Relaxed structures from a DFT study of benzaldehyde adsorbed on TiN(111), with a full layer of NH in the places of the next N

They can include metastable forms and reference structures, such as a clean host or a free molecule. Learned potentials proposed many of the starting structures, and made any amorphous part.

A slab (C7H18N48O13Ti48), relaxed in r2SCAN+rVV10 with the first 48 atoms held:
134
Lattice="10.3475 0 0 -5.1737 8.9612 0 0 0 31" pbc="T T F"
O 1.725 0 5
O 6.898 0 5
O -0.862 1.494 5
O 4.311 1.494 5
O 1.725 2.987 5
O 6.898 2.987 5
O -0.862 4.481 5
O 4.311 4.481 5
O -3.449 5.974 5
O 1.725 5.974 5
O -0.862 7.468 5
O 4.311 7.468 5
Ti 3.449 0 5.95
Ti 8.623 0 5.95
Ti 0.862 1.494 5.95
Ti 6.036 1.494 5.95
Ti -1.725 2.987 5.95
Ti 3.449 2.987 5.95
Ti 0.862 4.481 5.95
Ti 6.036 4.481 5.95
Ti -1.725 5.974 5.95
Ti 3.449 5.974 5.95
Ti -4.311 7.468 5.95
Ti 0.862 7.468 5.95
N 0 0 7.17
N 5.174 0 7.17
N 2.587 1.494 7.17
N 7.761 1.494 7.17
N 0 2.987 7.17
N 5.174 2.987 7.17
N -2.587 4.481 7.17
N 2.587 4.481 7.17
N 0 5.974 7.17
N 5.174 5.974 7.17
N -2.587 7.468 7.17
N 2.587 7.468 7.17
Ti 1.725 0 8.389
Ti 6.898 0 8.389
Ti -0.862 1.494 8.389
Ti 4.311 1.494 8.389
Ti 1.725 2.987 8.389
Ti 6.898 2.987 8.389
Ti -0.862 4.481 8.389
Ti 4.311 4.481 8.389
Ti -3.449 5.974 8.389
Ti 1.725 5.974 8.389
Ti -0.862 7.468 8.389
Ti 4.311 7.468 8.389
N 3.45 0.001 9.609
N 8.621 0 9.611
N 0.862 1.494 9.61
N 6.036 1.494 9.611
N -1.725 2.986 9.611
N 3.45 2.988 9.611
N 0.863 4.481 9.611
N 6.036 4.481 9.61
N -1.724 5.974 9.61
N 3.449 5.976 9.611
N -4.312 7.468 9.609
N 0.862 7.468 9.612
Ti -0.001 0 10.832
Ti 5.174 0.002 10.835
Ti 2.588 1.495 10.831
Ti 7.76 1.494 10.837
Ti -0.001 2.989 10.834
Ti 5.176 2.991 10.832
Ti -2.586 4.479 10.831
Ti 2.588 4.485 10.835
Ti -0.001 5.974 10.834
Ti 5.172 5.975 10.831
Ti -2.585 7.469 10.829
Ti 2.585 7.468 10.838
N 1.726 0 12.046
N 4.311 1.493 12.05
N 1.724 2.989 12.047
N 6.898 5.973 12.043
N 6.897 0.001 12.054
N -0.865 1.496 12.05
N 6.898 2.988 12.054
N -0.863 4.48 12.052
N 4.312 4.483 12.052
N 1.727 5.975 12.056
N -0.862 7.469 12.05
N 4.31 7.466 12.052
Ti 8.624 0.008 13.286
Ti 0.862 1.499 13.279
Ti 6.035 1.496 13.29
Ti -1.724 2.998 13.295
Ti 3.451 2.986 13.279
Ti 0.868 4.486 13.288
Ti 6.037 4.485 13.284
Ti -1.723 5.979 13.277
Ti 3.461 5.977 13.303
Ti -4.311 7.473 13.277
Ti 0.867 7.471 13.29
Ti -1.73 8.957 13.293
N 0.001 0.004 14.343
N 2.585 1.495 14.338
N -2.588 7.466 14.347
N 5.171 0 14.356
N 7.761 1.495 14.358
N 0.002 2.988 14.354
N 5.171 2.985 14.353
N -2.589 4.489 14.357
N 2.588 4.477 14.356
N 0 5.975 14.354
N 5.18 5.976 14.358
N 2.589 7.471 14.359
H 0.011 0.003 15.359
H 2.584 1.49 15.352
H 7.747 1.495 15.373
H 0.029 2.962 15.368
H 5.143 2.997 15.368
H 2.599 4.436 15.37
H 7.724 4.536 15.371
H -0.034 5.962 15.368
H 5.284 5.997 15.37
H -2.654 7.362 15.357
H 2.589 7.46 15.373
H -0.055 8.959 15.369
O -3.833 6.822 17.195
C -4.288 7.942 17.402
H -1.604 8.135 17.499
H 4.96 8.095 17.482
C 3.086 0.142 17.571
C 1.682 0.194 17.551
H -0.044 1.475 17.637
C 3.821 1.309 17.682
H 4.905 1.267 17.701
C 1.042 1.438 17.651
C 3.177 2.545 17.767
C 1.783 2.604 17.752
H 3.759 3.456 17.85
H 1.28 3.563 17.82

A slab (C7H18N48O13Ti48), relaxed in r2SCAN+rVV10 with the first 48 atoms held:
134
Lattice="10.3475 0 0 -5.1737 8.9612 0 0 0 31" pbc="T T F"
O 1.725 0 5
O 6.898 0 5
O -0.862 1.494 5
O 4.311 1.494 5
O 1.725 2.987 5
O 6.898 2.987 5
O -0.862 4.481 5
O 4.311 4.481 5
O -3.449 5.974 5
O 1.725 5.974 5
O -0.862 7.468 5
O 4.311 7.468 5
Ti 3.449 0 5.95
Ti 8.623 0 5.95
Ti 0.862 1.494 5.95
Ti 6.036 1.494 5.95
Ti -1.725 2.987 5.95
Ti 3.449 2.987 5.95
Ti 0.862 4.481 5.95
Ti 6.036 4.481 5.95
Ti -1.725 5.974 5.95
Ti 3.449 5.974 5.95
Ti -4.311 7.468 5.95
Ti 0.862 7.468 5.95
N 0 0 7.17
N 5.174 0 7.17
N 2.587 1.494 7.17
N 7.761 1.494 7.17
N 0 2.987 7.17
N 5.174 2.987 7.17
N -2.587 4.481 7.17
N 2.587 4.481 7.17
N 0 5.974 7.17
N 5.174 5.974 7.17
N -2.587 7.468 7.17
N 2.587 7.468 7.17
Ti 1.725 0 8.389
Ti 6.898 0 8.389
Ti -0.862 1.494 8.389
Ti 4.311 1.494 8.389
Ti 1.725 2.987 8.389
Ti 6.898 2.987 8.389
Ti -0.862 4.481 8.389
Ti 4.311 4.481 8.389
Ti -3.449 5.974 8.389
Ti 1.725 5.974 8.389
Ti -0.862 7.468 8.389
Ti 4.311 7.468 8.389
N 3.449 0 9.611
N 8.624 0.001 9.61
N 0.863 1.493 9.611
N 6.036 1.495 9.61
N -1.724 2.989 9.61
N 3.449 2.987 9.612
N 0.863 4.48 9.61
N 6.035 4.482 9.611
N -1.725 5.975 9.61
N 3.45 5.974 9.611
N -4.312 7.468 9.612
N 0.863 7.469 9.609
Ti -0.002 0.002 10.837
Ti 5.173 0.003 10.83
Ti 2.587 1.493 10.837
Ti 7.764 1.497 10.829
Ti 0.002 2.987 10.832
Ti 5.175 2.988 10.835
Ti -2.588 4.482 10.833
Ti 2.587 4.481 10.834
Ti 0.001 5.977 10.827
Ti 5.172 5.975 10.839
Ti -2.587 7.469 10.837
Ti 2.591 7.47 10.83
N 6.901 0.002 12.043
N -0.862 4.48 12.044
N 1.727 5.975 12.046
N -0.863 7.471 12.048
N 1.726 0.002 12.056
N -0.863 1.494 12.052
N 4.311 1.494 12.053
N 1.724 2.987 12.051
N 6.899 2.989 12.05
N 4.311 4.483 12.055
N 6.897 5.975 12.052
N 4.31 7.469 12.055
Ti 3.46 0.007 13.301
Ti 8.62 0 13.29
Ti 0.864 1.5 13.292
Ti 6.037 1.499 13.278
Ti 3.453 2.998 13.287
Ti 8.622 2.986 13.285
Ti 0.86 4.481 13.28
Ti 6.041 4.489 13.294
Ti -1.723 5.977 13.28
Ti 3.446 5.986 13.299
Ti -4.307 7.476 13.288
Ti 0.86 7.468 13.271
N 5.178 0.004 14.347
N 0 5.976 14.332
N 0.001 0.003 14.356
N 2.588 1.499 14.358
N 7.757 1.492 14.356
N -0.001 2.99 14.35
N 5.176 2.99 14.354
N -2.584 4.483 14.351
N 2.585 4.484 14.354
N 5.176 5.978 14.358
N -2.584 7.468 14.356
N 2.579 7.471 14.358
H 0.006 5.939 15.345
H 2.589 1.491 15.373
H 7.735 1.461 15.371
H -0.026 3.013 15.366
H 5.182 2.959 15.368
H -2.536 4.47 15.366
H 2.534 4.478 15.368
H 5.156 5.974 15.373
H -2.574 7.442 15.37
H 2.467 7.501 15.369
H 0.133 8.943 15.355
H 5.143 8.955 15.37
O 0.993 7.976 17.248
C -0.083 7.418 17.425
H -1.028 8.005 17.431
C 0.842 5.114 17.646
H 1.835 5.542 17.567
C -0.263 5.983 17.615
C -1.557 5.451 17.72
H -2.409 6.125 17.698
H 1.499 3.08 17.789
C 0.646 3.75 17.767
C -1.747 4.084 17.837
H -0.795 2.158 17.948
C -0.646 3.227 17.857
H 7.598 3.677 17.915

A slab (C7H18N48O13Ti48), relaxed in r2SCAN+rVV10 with the first 48 atoms held:
134
Lattice="10.3475 0 0 -5.1737 8.9612 0 0 0 31" pbc="T T F"
O 1.725 0 5
O 6.898 0 5
O -0.862 1.494 5
O 4.311 1.494 5
O 1.725 2.987 5
O 6.898 2.987 5
O -0.862 4.481 5
O 4.311 4.481 5
O -3.449 5.974 5
O 1.725 5.974 5
O -0.862 7.468 5
O 4.311 7.468 5
Ti 3.449 0 5.95
Ti 8.623 0 5.95
Ti 0.862 1.494 5.95
Ti 6.036 1.494 5.95
Ti -1.725 2.987 5.95
Ti 3.449 2.987 5.95
Ti 0.862 4.481 5.95
Ti 6.036 4.481 5.95
Ti -1.725 5.974 5.95
Ti 3.449 5.974 5.95
Ti -4.311 7.468 5.95
Ti 0.862 7.468 5.95
N 0 0 7.17
N 5.174 0 7.17
N 2.587 1.494 7.17
N 7.761 1.494 7.17
N 0 2.987 7.17
N 5.174 2.987 7.17
N -2.587 4.481 7.17
N 2.587 4.481 7.17
N 0 5.974 7.17
N 5.174 5.974 7.17
N -2.587 7.468 7.17
N 2.587 7.468 7.17
Ti 1.725 0 8.389
Ti 6.898 0 8.389
Ti -0.862 1.494 8.389
Ti 4.311 1.494 8.389
Ti 1.725 2.987 8.389
Ti 6.898 2.987 8.389
Ti -0.862 4.481 8.389
Ti 4.311 4.481 8.389
Ti -3.449 5.974 8.389
Ti 1.725 5.974 8.389
Ti -0.862 7.468 8.389
Ti 4.311 7.468 8.389
N 3.45 0 9.61
N 8.623 0.001 9.61
N 0.863 1.495 9.61
N 6.037 1.494 9.611
N -1.724 2.988 9.612
N 3.451 2.988 9.611
N 0.863 4.481 9.611
N 6.037 4.48 9.611
N -1.725 5.973 9.611
N 3.45 5.974 9.61
N -4.311 7.467 9.609
N 0.862 7.468 9.611
Ti 0 0.002 10.829
Ti 5.171 0.001 10.833
Ti 2.589 1.496 10.831
Ti 7.761 1.495 10.836
Ti 0.003 2.988 10.834
Ti 5.176 2.987 10.836
Ti -2.585 4.481 10.839
Ti 2.588 4.48 10.834
Ti -0.001 5.974 10.835
Ti 5.176 5.975 10.832
Ti -2.585 7.467 10.831
Ti 2.587 7.469 10.832
N 1.727 0.001 12.042
N 6.9 0.001 12.05
N 1.724 5.973 12.048
N 4.312 7.469 12.047
N -0.862 1.494 12.05
N 4.312 1.494 12.053
N 1.726 2.988 12.052
N 6.899 2.986 12.055
N -0.862 4.483 12.056
N 4.311 4.478 12.05
N -3.446 5.974 12.052
N -0.863 7.467 12.052
Ti 3.453 0.003 13.283
Ti 8.636 0.001 13.293
Ti 0.865 1.497 13.277
Ti 6.043 1.496 13.29
Ti -1.721 2.993 13.29
Ti 3.447 2.986 13.294
Ti 0.862 4.487 13.288
Ti 6.037 4.482 13.287
Ti -1.726 5.987 13.302
Ti 3.451 5.976 13.279
Ti -4.308 7.47 13.277
Ti 0.869 7.474 13.281
N 0.004 0.001 14.347
N 5.173 5.974 14.343
N 2.59 7.465 14.34
N 5.178 0 14.354
N 2.583 1.488 14.357
N 7.764 1.492 14.357
N 0.001 2.987 14.354
N 5.174 2.988 14.358
N -2.588 4.482 14.358
N 2.588 4.483 14.354
N 0.005 5.978 14.357
N -2.588 7.473 14.356
H 2.545 1.426 15.37
H 7.778 1.444 15.37
H 0.015 2.956 15.368
H 5.164 2.966 15.372
H 2.582 4.51 15.368
H 7.755 4.479 15.373
H 0.017 5.997 15.372
H 5.139 5.973 15.357
H 2.579 7.459 15.354
H -2.662 7.556 15.367
H -0.012 8.927 15.368
H -5.063 8.956 15.358
O -3.898 8.243 17.191
C 5.735 7.268 17.392
H 9.341 0.492 17.508
H 6.178 6.249 17.452
H 4.097 5.17 17.636
C 4.286 7.311 17.554
C 3.596 8.535 17.583
H 6.86 0.534 17.729
C 3.561 6.115 17.657
C 2.218 8.551 17.705
H 1.627 5.206 17.841
C 2.18 6.136 17.769
C 1.503 7.355 17.793
H 0.423 7.375 17.884

A slab (C7H18N48O13Ti48), relaxed in r2SCAN+rVV10 with the first 48 atoms held:
134
Lattice="10.3475 0 0 -5.1737 8.9612 0 0 0 31" pbc="T T F"
O 1.725 0 5
O 6.898 0 5
O -0.862 1.494 5
O 4.311 1.494 5
O 1.725 2.987 5
O 6.898 2.987 5
O -0.862 4.481 5
O 4.311 4.481 5
O -3.449 5.974 5
O 1.725 5.974 5
O -0.862 7.468 5
O 4.311 7.468 5
Ti 3.449 0 5.95
Ti 8.623 0 5.95
Ti 0.862 1.494 5.95
Ti 6.036 1.494 5.95
Ti -1.725 2.987 5.95
Ti 3.449 2.987 5.95
Ti 0.862 4.481 5.95
Ti 6.036 4.481 5.95
Ti -1.725 5.974 5.95
Ti 3.449 5.974 5.95
Ti -4.311 7.468 5.95
Ti 0.862 7.468 5.95
N 0 0 7.17
N 5.174 0 7.17
N 2.587 1.494 7.17
N 7.761 1.494 7.17
N 0 2.987 7.17
N 5.174 2.987 7.17
N -2.587 4.481 7.17
N 2.587 4.481 7.17
N 0 5.974 7.17
N 5.174 5.974 7.17
N -2.587 7.468 7.17
N 2.587 7.468 7.17
Ti 1.725 0 8.389
Ti 6.898 0 8.389
Ti -0.862 1.494 8.389
Ti 4.311 1.494 8.389
Ti 1.725 2.987 8.389
Ti 6.898 2.987 8.389
Ti -0.862 4.481 8.389
Ti 4.311 4.481 8.389
Ti -3.449 5.974 8.389
Ti 1.725 5.974 8.389
Ti -0.862 7.468 8.389
Ti 4.311 7.468 8.389
N 3.449 0.002 9.61
N 8.623 0.001 9.61
N 0.863 1.494 9.612
N 6.037 1.495 9.61
N -1.724 2.987 9.611
N 3.449 2.987 9.612
N 0.863 4.48 9.61
N 6.036 4.481 9.61
N -1.725 5.974 9.609
N 3.448 5.974 9.61
N -4.312 7.468 9.61
N 0.862 7.468 9.609
Ti -0.002 0.002 10.835
Ti 5.174 0.004 10.832
Ti 2.587 1.495 10.837
Ti 7.762 1.494 10.834
Ti 0.003 2.988 10.837
Ti 5.176 2.988 10.836
Ti -2.586 4.482 10.832
Ti 2.586 4.482 10.835
Ti -0.001 5.974 10.83
Ti 5.17 5.974 10.832
Ti -2.587 7.47 10.83
Ti 2.589 7.468 10.83
N 6.899 0.002 12.047
N -3.449 5.974 12.044
N 1.726 5.973 12.048
N -0.864 7.469 12.045
N 1.726 0.002 12.05
N -0.862 1.494 12.054
N 4.312 1.494 12.055
N 1.724 2.989 12.055
N 6.898 2.986 12.052
N -0.861 4.481 12.052
N 4.311 4.482 12.052
N 4.31 7.468 12.05
Ti 3.456 0.003 13.295
Ti 8.623 0.002 13.289
Ti 0.862 1.498 13.292
Ti 6.033 1.496 13.293
Ti -1.728 2.991 13.288
Ti 3.449 2.994 13.288
Ti 0.863 4.489 13.294
Ti 6.039 4.487 13.285
Ti -1.715 5.976 13.285
Ti 3.455 5.982 13.292
Ti -4.307 7.471 13.276
Ti 0.866 7.469 13.266
N -2.588 4.484 14.345
N -2.583 7.469 14.34
N 0.001 -0.001 14.354
N 2.585 1.494 14.357
N 7.758 1.493 14.358
N -0.001 2.988 14.357
N 5.174 2.991 14.355
N 2.588 4.485 14.359
N 0.002 5.978 14.35
N 5.178 5.977 14.35
N 2.584 7.469 14.354
N 0.003 8.96 14.35
H 2.592 1.481 15.372
H 7.747 1.471 15.372
H -0.014 2.994 15.371
H 5.179 2.998 15.37
H -2.603 4.517 15.36
H 2.575 4.497 15.374
H 5.195 5.973 15.366
H 0.009 6.068 15.364
H -2.638 7.419 15.352
H 2.51 7.455 15.367
H 0.061 8.846 15.358
H 5.166 8.915 15.368
O -0.123 7.355 17.217
C -1.273 7.729 17.413
H -1.514 8.815 17.434
H -1.28 5.039 17.54
C -2.276 5.457 17.636
C -2.423 6.854 17.61
C -3.704 7.411 17.735
H -3.812 8.492 17.714
H 7.072 3.568 17.796
C 6.958 4.646 17.776
C 5.685 5.209 17.887
C 5.531 6.597 17.869
H 4.817 4.57 17.994
H 4.542 7.033 17.958

A slab (C7H18N48O13Ti48), relaxed in rev-vdW-DF2 with the first 48 atoms held:
134
Lattice="10.362 0 0 -5.181 8.9737 0 0 0 31.0434" pbc="T T F"
O 1.727 0 5.007
O 6.908 0 5.007
O -0.863 1.496 5.007
O 4.317 1.496 5.007
O 1.727 2.991 5.007
O 6.908 2.991 5.007
O -0.863 4.487 5.007
O 4.317 4.487 5.007
O -3.454 5.982 5.007
O 1.727 5.982 5.007
O -0.863 7.479 5.007
O 4.317 7.479 5.007
Ti 3.454 0 5.958
Ti 8.635 0 5.958
Ti 0.863 1.496 5.958
Ti 6.045 1.496 5.958
Ti -1.727 2.991 5.958
Ti 3.454 2.991 5.958
Ti 0.863 4.487 5.958
Ti 6.045 4.487 5.958
Ti -1.727 5.982 5.958
Ti 3.454 5.982 5.958
Ti -4.317 7.479 5.958
Ti 0.863 7.479 5.958
N 0 0 7.18
N 5.181 0 7.18
N 2.591 1.496 7.18
N 7.772 1.496 7.18
N 0 2.991 7.18
N 5.181 2.991 7.18
N -2.591 4.487 7.18
N 2.591 4.487 7.18
N 0 5.982 7.18
N 5.181 5.982 7.18
N -2.591 7.479 7.18
N 2.591 7.479 7.18
Ti 1.727 0 8.401
Ti 6.908 0 8.401
Ti -0.863 1.496 8.401
Ti 4.317 1.496 8.401
Ti 1.727 2.991 8.401
Ti 6.908 2.991 8.401
Ti -0.863 4.487 8.401
Ti 4.317 4.487 8.401
Ti -3.454 5.982 8.401
Ti 1.727 5.982 8.401
Ti -0.863 7.479 8.401
Ti 4.317 7.479 8.401
N 3.455 0.001 9.623
N 8.634 0 9.624
N 0.864 1.496 9.623
N 6.044 1.496 9.624
N -1.727 2.991 9.624
N 3.454 2.993 9.624
N 0.864 4.487 9.624
N 6.045 4.488 9.623
N -1.726 5.982 9.623
N 3.454 5.984 9.624
N -4.318 7.479 9.622
N 0.863 7.479 9.625
Ti 0 0.001 10.847
Ti 2.592 1.497 10.848
Ti 0 2.993 10.849
Ti 5.184 2.995 10.849
Ti -2.589 4.486 10.848
Ti 5.179 5.983 10.847
Ti -2.588 7.479 10.845
Ti 5.182 0.002 10.851
Ti 7.771 1.497 10.852
Ti 2.591 4.491 10.851
Ti -0.001 5.983 10.85
Ti 2.59 7.479 10.854
N 1.729 0.001 12.061
N 6.907 0.001 12.07
N -0.866 1.499 12.066
N 4.318 1.495 12.067
N 1.727 2.993 12.063
N 6.908 2.992 12.07
N -0.864 4.487 12.068
N 4.318 4.489 12.069
N -3.454 5.982 12.059
N 1.729 5.983 12.072
N -0.863 7.479 12.067
N 4.316 7.477 12.067
Ti 8.636 0.006 13.301
Ti 0.864 1.501 13.294
Ti 6.043 1.497 13.305
Ti -1.727 3 13.309
Ti 3.456 2.991 13.296
Ti 0.868 4.492 13.303
Ti 6.045 4.491 13.298
Ti -1.727 5.988 13.295
Ti 3.465 5.985 13.318
Ti -4.317 7.483 13.289
Ti 0.867 7.48 13.304
Ti -1.733 8.969 13.308
N 0.001 0.003 14.367
N 5.179 0.001 14.383
N 2.586 1.497 14.366
N 7.772 1.497 14.384
N 0.002 2.991 14.379
N 5.179 2.99 14.38
N -2.593 4.494 14.383
N 2.591 4.483 14.382
N 0 5.984 14.381
N 5.186 5.985 14.382
N -2.593 7.478 14.375
N 2.592 7.482 14.385
H 0.014 0.007 15.39
H 2.595 1.483 15.389
H 7.761 1.496 15.408
H 0.033 2.963 15.402
H 5.163 3.008 15.403
H 2.597 4.444 15.406
H 7.742 4.532 15.407
H -0.03 5.973 15.404
H 5.29 6.008 15.403
H -2.667 7.387 15.396
H 2.592 7.472 15.409
H -0.033 8.964 15.406
O -3.839 6.944 17.259
C -4.401 8.017 17.495
H 4.845 8.061 17.588
H -1.734 8.474 17.561
C 1.458 0.331 17.662
C 2.866 0.419 17.664
H -0.394 1.44 17.798
C 0.698 1.508 17.798
C 3.487 1.656 17.795
H 4.577 1.72 17.799
C 1.324 2.745 17.919
C 2.722 2.824 17.917
H 0.726 3.653 18.018
H 3.218 3.791 18.017

A slab (C7H18N48O13Ti48), relaxed in vdW-DF2 with the first 48 atoms held:
134
Lattice="10.6041 0 0 -5.3021 9.1834 0 0 0 31.7688" pbc="T T F"
O 1.768 0 5.124
O 7.069 0 5.124
O -0.883 1.531 5.124
O 4.418 1.531 5.124
O 1.768 3.061 5.124
O 7.069 3.061 5.124
O -0.883 4.592 5.124
O 4.418 4.592 5.124
O -3.535 6.122 5.124
O 1.768 6.122 5.124
O -0.883 7.653 5.124
O 4.418 7.653 5.124
Ti 3.534 0 6.098
Ti 8.837 0 6.098
Ti 0.883 1.531 6.098
Ti 6.186 1.531 6.098
Ti -1.768 3.061 6.098
Ti 3.534 3.061 6.098
Ti 0.883 4.592 6.098
Ti 6.186 4.592 6.098
Ti -1.768 6.122 6.098
Ti 3.534 6.122 6.098
Ti -4.418 7.653 6.098
Ti 0.883 7.653 6.098
N 0 0 7.348
N 5.302 0 7.348
N 2.651 1.531 7.348
N 7.953 1.531 7.348
N 0 3.061 7.348
N 5.302 3.061 7.348
N -2.651 4.592 7.348
N 2.651 4.592 7.348
N 0 6.122 7.348
N 5.302 6.122 7.348
N -2.651 7.653 7.348
N 2.651 7.653 7.348
Ti 1.768 0 8.597
Ti 7.069 0 8.597
Ti -0.883 1.531 8.597
Ti 4.418 1.531 8.597
Ti 1.768 3.061 8.597
Ti 7.069 3.061 8.597
Ti -0.883 4.592 8.597
Ti 4.418 4.592 8.597
Ti -3.535 6.122 8.597
Ti 1.768 6.122 8.597
Ti -0.883 7.653 8.597
Ti 4.418 7.653 8.597
N 3.535 0.001 9.847
N 8.836 0 9.848
N 0.884 1.531 9.847
N 6.186 1.531 9.848
N -1.767 3.061 9.848
N 3.535 3.062 9.848
N 0.884 4.592 9.848
N 6.186 4.593 9.847
N -1.767 6.122 9.847
N 3.535 6.123 9.848
N -4.419 7.654 9.846
N 0.884 7.653 9.848
Ti -0.001 0.001 11.1
Ti 5.304 0.002 11.103
Ti 2.651 1.532 11.101
Ti 7.954 1.531 11.104
Ti 0 3.063 11.103
Ti 5.306 3.067 11.101
Ti -2.65 4.591 11.1
Ti 2.651 4.596 11.104
Ti -0.001 6.122 11.101
Ti 5.301 6.122 11.1
Ti -2.649 7.654 11.098
Ti 2.651 7.653 11.105
N 1.768 0 12.342
N 7.07 0.001 12.347
N -0.884 1.532 12.346
N 4.419 1.53 12.343
N 1.766 3.063 12.344
N 7.07 3.062 12.348
N -0.883 4.592 12.346
N 4.42 4.594 12.347
N 1.769 6.123 12.349
N 7.069 6.12 12.339
N -0.883 7.653 12.344
N 4.418 7.652 12.345
Ti 8.836 0.007 13.614
Ti 0.883 1.534 13.615
Ti 6.185 1.533 13.618
Ti -1.768 3.069 13.619
Ti 3.538 3.062 13.607
Ti 0.89 4.595 13.619
Ti 6.187 4.597 13.622
Ti -1.763 6.126 13.609
Ti 3.545 6.126 13.628
Ti -4.415 7.659 13.605
Ti 0.889 7.654 13.618
Ti -1.771 9.179 13.623
N 0.002 0.002 14.687
N 5.3 -0.001 14.69
N 2.652 1.531 14.679
N 7.952 1.532 14.697
N 0.002 3.061 14.697
N 5.3 3.06 14.691
N -2.651 4.597 14.696
N 2.653 4.589 14.695
N 0.001 6.122 14.694
N 5.308 6.126 14.699
N -2.65 7.65 14.684
N 2.654 7.655 14.698
H 5.268 0.005 15.708
H 2.647 1.539 15.697
H 7.945 1.532 15.716
H 0 3.057 15.717
H 5.277 3.058 15.711
H -2.663 4.626 15.716
H 2.666 4.569 15.714
H -0.021 6.117 15.714
H 5.367 6.164 15.717
H -2.699 7.576 15.701
H 2.655 7.649 15.718
H 5.291 9.158 15.706
O -3.742 7.429 17.757
H -1.248 8.266 18.028
C -3.941 8.63 17.976
C 3.78 0.127 18.111
C 2.408 0.473 18.114
H -4.98 9.012 18.073
H 5.802 0.851 18.217
C 4.752 1.12 18.215
C 2.043 1.833 18.226
H 0.991 2.102 18.227
C 4.379 2.472 18.313
C 3.021 2.825 18.318
H 5.138 3.241 18.392
H 2.733 3.866 18.395
